Relaxed surfaces of AgNaNi2V2O8 (P-1)

Miller indices refer to the conventional cell with roughly a = 5.0 Å, b = 8.6 Å, c = 9.2 Å, alpha = 108.2°, beta = 90.0°, gamma = 90.0°. A slab's termination, or an adsorbate's site, needn't be the most stable one. Unless it was free, the lattice is the bulk crystal's, which may come from another functional.

A (001) slab with CO added as an adsorbate (2 Ag, 1 C, 2 Na, 4 Ni, 17 O and 4 V atoms), relaxed in r2SCAN+rVV10 with the first 15 atoms held:
30
Lattice="4.9446 0 0 -0.0101 8.5862 0 0 0 21.6424" pbc="T T F"
O 4.899 2.633 6.173
O 2.553 7.277 6.181
Na 2.554 1.344 6.517
Ag 4.845 5.73 6.534
V 0.016 2.784 7.817
V 2.474 7.141 7.833
O 4.156 4.254 8.333
O 1.626 5.685 8.322
O 1.665 2.756 8.365
O 4.116 7.107 8.432
O 4.114 1.422 8.479
O 1.691 8.563 8.458
Ni 2.48 4.241 9.467
Ni 0.006 5.674 9.58
Ni 0.006 8.547 9.562
Ni 2.488 1.394 9.693
O 0.864 4.239 10.656
O 3.268 5.649 10.664
O 0.831 7.118 10.736
O 0.802 1.38 10.828
O 3.283 2.887 10.786
O 3.336 8.521 10.882
V 0.001 2.883 11.314
V 2.475 7.036 11.333
Ag 4.938 0.008 12.573
Na 2.432 4.298 12.653
O 0.05 3.08 12.947
O 2.424 6.767 12.955
C 0.327 8.37 14.527
O 0.614 8.185 15.602

A (001) slab with CO added as an adsorbate (2 Ag, 1 C, 2 Na, 4 Ni, 17 O and 4 V atoms), relaxed in r2SCAN+rVV10 with the first 15 atoms held:
30
Lattice="4.9446 0 0 -0.0101 8.5862 0 0 0 21.6424" pbc="T T F"
O 4.899 2.633 6.173
O 2.553 7.277 6.181
Na 2.554 1.344 6.517
Ag 4.845 5.73 6.534
V 0.016 2.784 7.817
V 2.474 7.141 7.833
O 4.156 4.254 8.333
O 1.626 5.685 8.322
O 1.665 2.756 8.365
O 4.116 7.107 8.432
O 4.114 1.422 8.479
O 1.691 8.563 8.458
Ni 2.48 4.241 9.467
Ni 0.006 5.674 9.58
Ni 0.006 8.547 9.562
Ni 2.477 1.41 9.672
O 3.248 5.672 10.65
O 0.864 4.235 10.66
O 0.806 1.381 10.795
O 3.288 2.886 10.778
O 0.802 7.104 10.798
O 3.309 8.513 10.782
V 0.014 2.851 11.301
V 2.471 7.071 11.297
Na 2.467 4.246 12.618
O 0.065 3.034 12.942
Ag 4.582 8.179 12.863
O 2.643 6.912 12.963
C 1.009 0.568 13.992
O 1.876 1.062 14.521

A (001) slab (2 Ag, 2 Na, 4 Ni, 16 O and 4 V atoms), relaxed in r2SCAN+rVV10 with the first 15 atoms held:
28
Lattice="4.9446 0 0 -0.0101 8.5862 0 0 0 21.6424" pbc="T T F"
O 4.899 2.633 6.173
O 2.553 7.277 6.181
Na 2.554 1.344 6.517
Ag 4.845 5.73 6.534
V 0.016 2.784 7.817
V 2.474 7.141 7.833
O 4.156 4.254 8.333
O 1.626 5.685 8.322
O 1.665 2.756 8.365
O 4.116 7.107 8.432
O 4.114 1.422 8.479
O 1.691 8.563 8.458
Ni 2.48 4.241 9.467
Ni 0.006 5.674 9.58
Ni 0.006 8.547 9.562
Ni 2.492 1.4 9.678
O 0.861 4.229 10.671
O 3.276 5.66 10.722
O 0.85 7.106 10.687
O 0.821 1.372 10.795
O 3.291 2.885 10.785
O 3.337 8.535 10.843
V 0.011 2.849 11.31
V 2.478 7.083 11.321
Na 2.399 4.296 12.622
Ag 0.143 8.485 12.606
O 0.086 2.982 12.952
O 2.353 6.963 12.973

A (001) slab (2 Ag, 2 Na, 4 Ni, 16 O and 4 V atoms), relaxed in HSE06+D4 with the first 15 atoms held:
28
Lattice="4.9446 0 0 -0.0101 8.5862 0 0 0 21.6424" pbc="T T F"
O 4.899 2.633 6.173
O 2.553 7.277 6.181
Na 2.554 1.344 6.517
Ag 4.845 5.73 6.534
V 0.016 2.784 7.817
V 2.474 7.141 7.833
O 4.156 4.254 8.333
O 1.626 5.685 8.322
O 1.665 2.756 8.365
O 4.116 7.107 8.432
O 4.114 1.422 8.479
O 1.691 8.563 8.458
Ni 2.48 4.241 9.467
Ni 0.006 5.674 9.58
Ni 0.006 8.547 9.562
Ni 2.491 1.399 9.708
O 0.853 4.213 10.688
O 3.268 5.673 10.737
O 0.869 7.108 10.703
O 0.803 1.39 10.831
O 3.309 2.888 10.816
O 3.328 8.509 10.871
V 0.011 2.858 11.332
V 2.475 7.074 11.331
Na 2.401 4.298 12.638
Ag 0.143 8.482 12.649
O 0.082 3.002 12.958
O 2.354 6.941 12.967

A (001) slab with CO added as an adsorbate (2 Ag, 1 C, 2 Na, 4 Ni, 17 O and 4 V atoms), relaxed in HSE06+D4 with the first 15 atoms held:
30
Lattice="4.9446 0 0 -0.0101 8.5862 0 0 0 21.6424" pbc="T T F"
O 4.899 2.633 6.173
O 2.553 7.277 6.181
Na 2.554 1.344 6.517
Ag 4.845 5.73 6.534
V 0.016 2.784 7.817
V 2.474 7.141 7.833
O 4.156 4.254 8.333
O 1.626 5.685 8.322
O 1.665 2.756 8.365
O 4.116 7.107 8.432
O 4.114 1.422 8.479
O 1.691 8.563 8.458
Ni 2.48 4.241 9.467
Ni 0.006 5.674 9.58
Ni 0.006 8.547 9.562
Ni 2.487 1.393 9.719
O 0.854 4.221 10.675
O 3.258 5.665 10.679
O 0.853 7.119 10.747
O 3.303 2.889 10.816
O 0.789 1.396 10.858
O 3.324 8.502 10.905
V 0.003 2.886 11.333
V 2.473 7.033 11.342
Ag 4.933 0.019 12.607
Na 2.428 4.306 12.664
O 0.053 3.079 12.952
O 2.419 6.77 12.951
C 0.281 8.265 14.583
O 0.501 8 15.65

A (001) slab with CO added as an adsorbate (2 Ag, 1 C, 2 Na, 4 Ni, 17 O and 4 V atoms), relaxed in HSE06+D4 with the first 15 atoms held:
30
Lattice="4.9446 0 0 -0.0101 8.5862 0 0 0 21.6424" pbc="T T F"
O 4.899 2.633 6.173
O 2.553 7.277 6.181
Na 2.554 1.344 6.517
Ag 4.845 5.73 6.534
V 0.016 2.784 7.817
V 2.474 7.141 7.833
O 4.156 4.254 8.333
O 1.626 5.685 8.322
O 1.665 2.756 8.365
O 4.116 7.107 8.432
O 4.114 1.422 8.479
O 1.691 8.563 8.458
Ni 2.48 4.241 9.467
Ni 0.006 5.674 9.58
Ni 0.006 8.547 9.562
Ni 2.478 1.412 9.702
O 0.855 4.219 10.676
O 3.237 5.689 10.668
O 0.792 1.398 10.821
O 3.309 2.89 10.814
O 0.822 7.106 10.815
O 3.301 8.495 10.816
V 0.018 2.855 11.322
V 2.469 7.067 11.314
Na 2.46 4.259 12.626
O 0.081 3.031 12.949
Ag 4.6 8.193 12.865
O 2.611 6.9 12.962
C 0.95 0.58 14.137
O 1.746 1.056 14.766
